Relaxed structures from a DFT study of the reaction RhCl(PF3)2* → RhCl(PF3)* + PF3* on Rh(111) precovered with 10.2 Si per nm²

They can include metastable forms and reference structures, such as a clean host or a free molecule. Learned potentials proposed many of the starting structures, and made any amorphous part.

A slab (Rh100Si16), relaxed in rev-vdW-DF2 with the first 50 atoms held:
116
Lattice="13.4753 0 0 -6.7377 11.67 0 0 0 27.5" pbc="T T F"
Rh 0 1.556 6
Rh 2.695 1.556 6
Rh 5.39 1.556 6
Rh 8.085 1.556 6
Rh 10.78 1.556 6
Rh -1.347 3.89 6
Rh 1.348 3.89 6
Rh 4.043 3.89 6
Rh 6.738 3.89 6
Rh 9.433 3.89 6
Rh -2.695 6.224 6
Rh 0 6.224 6
Rh 2.695 6.224 6
Rh 5.39 6.224 6
Rh 8.085 6.224 6
Rh -4.043 8.558 6
Rh -1.347 8.558 6
Rh 1.348 8.558 6
Rh 4.043 8.558 6
Rh 6.738 8.558 6
Rh -5.39 10.892 6
Rh -2.695 10.892 6
Rh 0 10.892 6
Rh 2.695 10.892 6
Rh 5.39 10.892 6
Rh 1.348 0.778 8.2
Rh 4.043 0.778 8.2
Rh 6.738 0.778 8.2
Rh 9.433 0.778 8.2
Rh 12.128 0.778 8.2
Rh 0 3.112 8.2
Rh 2.695 3.112 8.2
Rh 5.39 3.112 8.2
Rh 8.085 3.112 8.2
Rh 10.78 3.112 8.2
Rh -1.347 5.446 8.2
Rh 1.348 5.446 8.2
Rh 4.043 5.446 8.2
Rh 6.738 5.446 8.2
Rh 9.433 5.446 8.2
Rh -2.695 7.78 8.2
Rh 0 7.78 8.2
Rh 2.695 7.78 8.2
Rh 5.39 7.78 8.2
Rh 8.085 7.78 8.2
Rh -4.043 10.114 8.2
Rh -1.347 10.114 8.2
Rh 1.348 10.114 8.2
Rh 4.043 10.114 8.2
Rh 6.738 10.114 8.2
Rh 4.045 2.336 10.348
Rh 12.126 2.328 10.343
Rh 0.003 0.002 10.366
Rh 2.691 0.003 10.366
Rh 5.386 0.002 10.361
Rh 10.782 0.002 10.36
Rh 1.345 2.325 10.354
Rh 6.737 2.337 10.378
Rh 9.426 2.333 10.359
Rh 5.388 4.646 10.364
Rh -0.007 4.667 10.383
Rh 2.692 4.676 10.372
Rh 8.078 4.652 10.369
Rh 10.78 4.657 10.364
Rh -4.044 7.01 10.363
Rh -1.358 7.008 10.362
Rh 1.358 7.003 10.368
Rh 4.046 7.013 10.355
Rh 6.737 7.006 10.357
Rh -5.39 9.346 10.363
Rh -2.696 9.341 10.362
Rh 0.008 9.344 10.353
Rh 2.69 9.343 10.359
Rh 5.388 9.339 10.367
Rh 1.348 11.667 10.35
Rh 8.079 1.531 12.592
Rh -0.034 1.591 12.607
Rh 2.707 1.588 12.614
Rh 5.362 1.569 12.616
Rh 10.791 1.578 12.624
Rh -1.379 3.885 12.605
Rh 4.019 3.883 12.595
Rh -2.68 6.223 12.626
Rh 0 6.221 12.634
Rh 2.675 6.226 12.608
Rh 5.361 6.247 12.571
Rh 8.087 6.241 12.572
Rh -1.367 8.56 12.617
Rh -2.711 10.883 12.624
Rh 0.004 10.903 12.609
Rh 2.676 10.9 12.615
Rh 5.386 10.884 12.618
Rh 1.347 3.912 12.67
Rh 9.439 3.912 12.66
Rh -4.05 8.554 12.678
Rh 1.337 8.552 12.651
Rh 4.047 8.55 12.663
Rh 6.733 8.553 12.667
Rh -5.399 10.864 12.668
Rh 6.709 3.921 12.817
Si 2.734 0.037 14.45
Si 13.417 0.031 14.443
Si 1.33 2.36 14.436
Si 5.072 4.823 14.438
Si -1.352 5.342 14.438
Si 1.407 5.535 14.446
Si 6.774 2.154 14.49
Si 9.426 2.302 14.454
Si 8.226 4.871 14.491
Si 5.33 7.688 14.47
Si 8.081 7.695 14.477
Si -2.604 7.77 14.479
Si -0.057 9.347 14.458
Si 2.703 9.356 14.468
Si -1.339 11.651 14.48
Si 4.017 11.667 14.475
